Relaxed structures from a DFT study of the bcc Mo(001) / 28.5 O atoms per nm² / bcc Mo(001) junction

They can include metastable forms and reference structures, such as a clean host or a free molecule. Learned potentials proposed many of the starting structures, and made any amorphous part.

One of the parted halves (Mo45O8), relaxed in r2SCAN with the first 18 atoms held:
53
Lattice="7.0454 0 0 2.8182 8.4545 0 0 0 39" pbc="T T F"
Mo 7.064 0.091 28.285
Mo 2.837 1.5 28.285
Mo 5.655 2.909 28.285
Mo 8.473 4.318 28.285
Mo 4.246 5.727 28.285
Mo 7.064 7.136 28.285
Mo 4.95 0.795 29.86
Mo 7.769 2.204 29.86
Mo 3.541 3.613 29.86
Mo 6.36 5.022 29.86
Mo 9.178 6.431 29.86
Mo 4.95 7.841 29.86
Mo 7.064 0.091 31.436
Mo 2.837 1.5 31.436
Mo 5.655 2.909 31.436
Mo 8.473 4.318 31.436
Mo 4.246 5.727 31.436
Mo 7.064 7.136 31.436
O 5.881 3.102 19.891
O 8.149 4.154 19.91
O 4.53 5.874 19.896
O 6.91 6.994 19.873
O 0.37 0.194 20.035
O 2.512 1.364 20.036
Mo 6.355 5.071 20.167
Mo 7.648 2.194 20.323
Mo 5.097 7.81 20.32
O 3.597 3.609 21.609
O 9.158 6.433 21.62
Mo 5.648 2.965 21.899
Mo 8.378 4.322 21.89
Mo 4.319 5.706 21.886
Mo 7.091 7.072 21.904
Mo 7.015 0.063 21.967
Mo 2.87 1.542 21.973
Mo 4.947 0.796 23.537
Mo 7.775 2.194 23.475
Mo 6.36 5.02 23.499
Mo 4.945 7.852 23.471
Mo 3.545 3.624 23.681
Mo 9.178 6.42 23.687
Mo 7.069 0.096 25.139
Mo 2.831 1.493 25.141
Mo 5.652 2.902 25.122
Mo 8.471 4.303 25.137
Mo 4.25 5.743 25.134
Mo 7.067 7.142 25.119
Mo 4.951 0.795 26.705
Mo 7.772 2.202 26.703
Mo 3.538 3.614 26.738
Mo 6.359 5.023 26.701
Mo 9.181 6.432 26.74
Mo 4.948 7.843 26.702

One of the parted halves (Mo46O8), relaxed in r2SCAN with the first 18 atoms held:
54
Lattice="7.0454 0 0 2.8182 8.4545 0 0 0 39" pbc="T T F"
Mo 4.932 0.705 6.5
Mo 0.705 2.114 6.5
Mo 3.523 3.523 6.5
Mo 6.341 4.932 6.5
Mo 2.114 6.341 6.5
Mo 4.932 7.75 6.5
Mo 0 0 8.075
Mo 2.818 1.409 8.075
Mo 5.636 2.818 8.075
Mo 1.409 4.227 8.075
Mo 4.227 5.636 8.075
Mo 7.045 7.045 8.075
Mo 4.932 0.705 9.651
Mo 0.705 2.114 9.651
Mo 3.523 3.523 9.651
Mo 6.341 4.932 9.651
Mo 2.114 6.341 9.651
Mo 4.932 7.75 9.651
Mo 0.002 0.002 11.232
Mo 2.814 1.407 11.223
Mo 5.636 2.81 11.235
Mo 8.453 4.224 11.198
Mo 4.23 5.639 11.221
Mo 7.054 7.047 11.195
Mo 4.94 0.705 12.824
Mo 7.747 2.115 12.798
Mo 3.521 3.515 12.825
Mo 6.331 4.931 12.779
Mo 2.12 6.35 12.792
Mo 4.937 7.762 12.829
Mo 8.435 4.239 14.264
Mo 7.071 7.024 14.253
Mo 0.013 0.001 14.442
Mo 2.821 1.416 14.392
Mo 4.213 5.622 14.397
Mo 5.606 2.823 14.452
Mo 7.704 2.196 15.957
Mo 3.451 3.59 16.047
Mo 6.248 4.838 15.96
Mo 2.153 6.427 16.004
Mo 4.875 0.663 16.066
Mo 5.005 7.646 16.051
O 8.377 4.237 16.335
O 7.142 7.076 16.335
Mo 0.373 0.018 17.53
Mo 4.261 5.748 17.514
Mo 5.456 2.612 17.658
O 5.849 4.589 17.938
Mo 2.629 1.331 17.962
O 7.443 2.066 17.967
O 2.528 6.609 17.988
O 4.555 0.835 18.103
O 3.508 3.174 18.058
O 1.805 0.238 19.124

One of the parted halves (Mo45O9), relaxed in r2SCAN with the first 18 atoms held:
54
Lattice="7.0454 0 0 2.8182 8.4545 0 0 0 39" pbc="T T F"
Mo 7.064 0.091 28.285
Mo 2.837 1.5 28.285
Mo 5.655 2.909 28.285
Mo 8.473 4.318 28.285
Mo 4.246 5.727 28.285
Mo 7.064 7.136 28.285
Mo 4.95 0.795 29.86
Mo 7.769 2.204 29.86
Mo 3.541 3.613 29.86
Mo 6.36 5.022 29.86
Mo 9.178 6.431 29.86
Mo 4.95 7.841 29.86
Mo 7.064 0.091 31.436
Mo 2.837 1.5 31.436
Mo 5.655 2.909 31.436
Mo 8.473 4.318 31.436
Mo 4.246 5.727 31.436
Mo 7.064 7.136 31.436
O 4.415 5.797 19.848
O 0.334 0.218 19.936
O 2.535 1.304 19.917
O 5.936 3.095 19.887
O 8.13 4.204 19.881
O 6.879 7.038 19.862
Mo 7.761 2.216 20.111
Mo 6.297 5.124 20.187
Mo 4.982 7.73 20.225
O 4.978 0.762 21.607
O 3.585 3.578 21.617
O 2.12 6.188 21.612
Mo 4.245 5.728 21.848
Mo 7.12 0.281 21.908
Mo 2.696 1.535 21.882
Mo 5.779 2.887 21.861
Mo 8.4 4.193 21.859
Mo 7.063 7.135 21.858
Mo 6.363 5.005 23.448
Mo 4.95 7.841 23.443
Mo 7.769 2.194 23.576
Mo 9.18 6.415 23.649
Mo 4.949 0.787 23.666
Mo 3.547 3.6 23.67
Mo 7.054 0.076 25.132
Mo 2.843 1.49 25.139
Mo 5.652 2.916 25.135
Mo 8.479 4.332 25.121
Mo 4.252 5.734 25.108
Mo 7.056 7.128 25.11
Mo 4.952 0.791 26.739
Mo 7.77 2.201 26.717
Mo 3.541 3.611 26.743
Mo 6.356 5.023 26.704
Mo 9.179 6.431 26.737
Mo 4.954 7.833 26.702

One of the parted halves (Mo46O7), relaxed in r2SCAN with the first 18 atoms held:
53
Lattice="7.0454 0 0 2.8182 8.4545 0 0 0 39" pbc="T T F"
Mo 4.932 0.705 6.5
Mo 0.705 2.114 6.5
Mo 3.523 3.523 6.5
Mo 6.341 4.932 6.5
Mo 2.114 6.341 6.5
Mo 4.932 7.75 6.5
Mo 0 0 8.075
Mo 2.818 1.409 8.075
Mo 5.636 2.818 8.075
Mo 1.409 4.227 8.075
Mo 4.227 5.636 8.075
Mo 7.045 7.045 8.075
Mo 4.932 0.705 9.651
Mo 0.705 2.114 9.651
Mo 3.523 3.523 9.651
Mo 6.341 4.932 9.651
Mo 2.114 6.341 9.651
Mo 4.932 7.75 9.651
Mo 7.041 0.001 11.229
Mo 2.813 1.411 11.213
Mo 5.637 2.812 11.244
Mo 8.452 4.228 11.201
Mo 4.222 5.637 11.22
Mo 7.043 7.049 11.219
Mo 4.919 0.7 12.804
Mo 0.706 2.107 12.798
Mo 3.527 3.522 12.827
Mo 6.337 4.941 12.787
Mo 2.125 6.345 12.775
Mo 4.925 7.753 12.823
Mo 8.442 4.225 14.258
Mo 0.014 0.002 14.431
Mo 2.822 1.412 14.367
Mo 4.205 5.639 14.384
Mo 7.057 7.023 14.363
Mo 5.613 2.834 14.466
Mo 4.889 0.692 15.918
Mo 0.769 2.13 15.941
Mo 2.133 6.319 15.933
Mo 6.346 4.894 15.973
Mo 4.944 7.706 15.988
Mo 3.547 3.567 16.083
O 8.348 4.327 16.342
Mo 4.32 5.655 17.42
Mo 6.88 0.142 17.606
Mo 2.84 1.3 17.59
Mo 5.686 2.559 17.687
O 5.968 4.592 17.948
O 2.504 6.565 17.883
O 4.851 0.677 18.021
O 0.719 1.98 17.971
O 4.615 8.098 18.005
O 3.736 3.037 18.066

One of the parted halves (Mo45O10), relaxed in r2SCAN with the first 18 atoms held:
55
Lattice="7.0454 0 0 2.8182 8.4545 0 0 0 39" pbc="T T F"
Mo 7.064 0.091 28.285
Mo 2.837 1.5 28.285
Mo 5.655 2.909 28.285
Mo 8.473 4.318 28.285
Mo 4.246 5.727 28.285
Mo 7.064 7.136 28.285
Mo 4.95 0.795 29.86
Mo 7.769 2.204 29.86
Mo 3.541 3.613 29.86
Mo 6.36 5.022 29.86
Mo 9.178 6.431 29.86
Mo 4.95 7.841 29.86
Mo 7.064 0.091 31.436
Mo 2.837 1.5 31.436
Mo 5.655 2.909 31.436
Mo 8.473 4.318 31.436
Mo 4.246 5.727 31.436
Mo 7.064 7.136 31.436
O 6.361 5.028 17.652
Mo 6.36 5.028 19.316
O 5.915 3.144 19.896
O 8.154 4.296 19.918
O 4.565 5.755 19.92
O 6.809 6.91 19.898
O 0.353 0.283 19.984
O 2.507 1.313 19.984
Mo 7.754 2.307 20.294
Mo 4.969 7.743 20.294
O 4.952 0.797 21.554
O 3.726 3.602 21.6
O 8.997 6.445 21.6
Mo 0.055 0.149 21.914
Mo 2.808 1.442 21.914
Mo 5.712 2.89 21.888
Mo 8.444 4.361 21.911
Mo 4.277 5.687 21.912
Mo 7.012 7.157 21.891
Mo 6.361 5.023 23.428
Mo 0.736 2.204 23.484
Mo 4.941 7.842 23.486
Mo 4.952 0.796 23.629
Mo 3.536 3.609 23.643
Mo 9.186 6.436 23.643
Mo 7.069 0.093 25.127
Mo 2.834 1.498 25.127
Mo 5.663 2.917 25.121
Mo 8.476 4.321 25.133
Mo 4.245 5.725 25.133
Mo 7.058 7.129 25.122
Mo 4.951 0.795 26.722
Mo 7.768 2.206 26.708
Mo 3.54 3.614 26.732
Mo 6.36 5.022 26.704
Mo 9.18 6.432 26.732
Mo 4.952 7.839 26.708

One of the parted halves (Mo45O9), relaxed in r2SCAN with the first 18 atoms held:
54
Lattice="7.0454 0 0 2.8182 8.4545 0 0 0 39" pbc="T T F"
Mo 4.932 0.705 6.5
Mo 0.705 2.114 6.5
Mo 3.523 3.523 6.5
Mo 6.341 4.932 6.5
Mo 2.114 6.341 6.5
Mo 4.932 7.75 6.5
Mo 0 0 8.075
Mo 2.818 1.409 8.075
Mo 5.636 2.818 8.075
Mo 1.409 4.227 8.075
Mo 4.227 5.636 8.075
Mo 7.045 7.045 8.075
Mo 4.932 0.705 9.651
Mo 0.705 2.114 9.651
Mo 3.523 3.523 9.651
Mo 6.341 4.932 9.651
Mo 2.114 6.341 9.651
Mo 4.932 7.75 9.651
Mo 7.041 0 11.233
Mo 2.818 1.41 11.232
Mo 5.641 2.819 11.232
Mo 1.415 4.226 11.197
Mo 4.227 5.637 11.207
Mo 7.038 7.048 11.198
Mo 4.917 0.702 12.81
Mo 0.719 2.118 12.811
Mo 3.53 3.531 12.809
Mo 6.346 4.927 12.808
Mo 9.153 6.346 12.808
Mo 4.924 7.743 12.81
Mo 8.448 4.245 14.278
Mo 4.226 5.638 14.298
Mo 7.05 7.03 14.277
Mo 2.818 1.41 14.43
Mo 0.011 0.021 14.455
Mo 5.625 2.8 14.455
Mo 4.904 0.628 16.003
Mo 0.735 2.192 16.007
Mo 3.679 3.462 16.013
Mo 4.772 7.81 16.02
Mo 6.257 4.823 16.16
Mo 2.19 6.455 16.161
O 8.277 4.37 16.312
O 7.214 6.911 16.312
O 4.223 5.642 16.376
Mo 2.809 1.41 17.63
Mo 6.928 0.184 17.761
Mo 5.748 2.634 17.757
O 4.801 0.755 18.037
O 0.825 2.066 18.044
O 3.798 3.123 17.988
O 6.242 4.44 18.048
O 4.648 8.147 17.996
O 9.246 6.834 18.051

One of the parted halves (Mo46O8), relaxed in r2SCAN with the first 18 atoms held:
54
Lattice="7.0454 0 0 2.8182 8.4545 0 0 0 39" pbc="T T F"
Mo 7.064 0.091 28.285
Mo 2.837 1.5 28.285
Mo 5.655 2.909 28.285
Mo 8.473 4.318 28.285
Mo 4.246 5.727 28.285
Mo 7.064 7.136 28.285
Mo 4.95 0.795 29.86
Mo 7.769 2.204 29.86
Mo 3.541 3.613 29.86
Mo 6.36 5.022 29.86
Mo 9.178 6.431 29.86
Mo 4.95 7.841 29.86
Mo 7.064 0.091 31.436
Mo 2.837 1.5 31.436
Mo 5.655 2.909 31.436
Mo 8.473 4.318 31.436
Mo 4.246 5.727 31.436
Mo 7.064 7.136 31.436
O 5.889 2.816 19.794
O 8.242 4.415 19.79
O 2.696 1.921 19.916
O 4.391 5.301 19.918
O 0.474 0.416 20.026
O 6.608 6.813 20.024
Mo 7.802 2.445 20.287
Mo 6.332 4.784 20.285
Mo 3.538 3.613 20.487
Mo 4.949 7.84 20.527
O 5.117 0.713 21.608
O 9.006 6.516 21.607
Mo 2.831 1.412 21.939
Mo 5.543 2.834 21.865
Mo 1.539 4.395 21.865
Mo 4.255 5.809 21.941
Mo 0.081 0.134 21.979
Mo 6.999 7.092 21.977
Mo 0.751 2.201 23.471
Mo 6.331 5.026 23.472
Mo 3.541 3.613 23.574
Mo 4.95 7.84 23.588
Mo 4.965 0.771 23.678
Mo 9.163 6.455 23.677
Mo 2.829 1.511 25.114
Mo 5.652 2.905 25.1
Mo 8.477 4.321 25.1
Mo 4.253 5.715 25.115
Mo 7.072 0.089 25.16
Mo 7.056 7.137 25.16
Mo 4.954 0.8 26.742
Mo 7.769 2.213 26.707
Mo 3.541 3.613 26.719
Mo 6.359 5.013 26.707
Mo 9.175 6.426 26.742
Mo 4.95 7.84 26.73

One of the parted halves (Mo45O9, net moment 3 μB), relaxed in r2SCAN with the first 18 atoms held:
54
Lattice="7.0454 0 0 2.8182 8.4545 0 0 0 39" pbc="T T F"
Mo 7.064 0.091 28.285
Mo 2.837 1.5 28.285
Mo 5.655 2.909 28.285
Mo 8.473 4.318 28.285
Mo 4.246 5.727 28.285
Mo 7.064 7.136 28.285
Mo 4.95 0.795 29.86
Mo 7.769 2.204 29.86
Mo 3.541 3.613 29.86
Mo 6.36 5.022 29.86
Mo 9.178 6.431 29.86
Mo 4.95 7.841 29.86
Mo 7.064 0.091 31.436
Mo 2.837 1.5 31.436
Mo 5.655 2.909 31.436
Mo 8.473 4.318 31.436
Mo 4.246 5.727 31.436
Mo 7.064 7.136 31.436
O 0.371 0.179 19.888
O 2.566 1.286 19.908
O 5.926 3.122 19.911
O 8.12 4.227 19.893
O 4.427 5.83 19.863
O 6.88 7.036 19.863
Mo 7.768 2.202 20.064
Mo 6.302 5.112 20.218
Mo 5.007 7.751 20.214
O 5.027 0.762 21.613
O 3.458 3.651 21.611
O 9.179 6.458 21.625
Mo 0.093 0.203 21.858
Mo 2.676 1.538 21.875
Mo 5.817 2.869 21.877
Mo 8.398 4.197 21.862
Mo 4.247 5.739 21.86
Mo 7.062 7.124 21.86
Mo 6.354 5.015 23.449
Mo 4.956 7.85 23.45
Mo 7.769 2.205 23.562
Mo 4.953 0.793 23.663
Mo 3.539 3.617 23.662
Mo 9.177 6.434 23.667
Mo 7.058 0.078 25.122
Mo 2.841 1.493 25.132
Mo 5.651 2.916 25.132
Mo 8.48 4.33 25.123
Mo 4.256 5.734 25.111
Mo 7.054 7.129 25.111
Mo 4.95 0.796 26.739
Mo 7.769 2.205 26.714
Mo 3.542 3.613 26.738
Mo 6.355 5.025 26.704
Mo 9.178 6.432 26.743
Mo 4.955 7.838 26.705
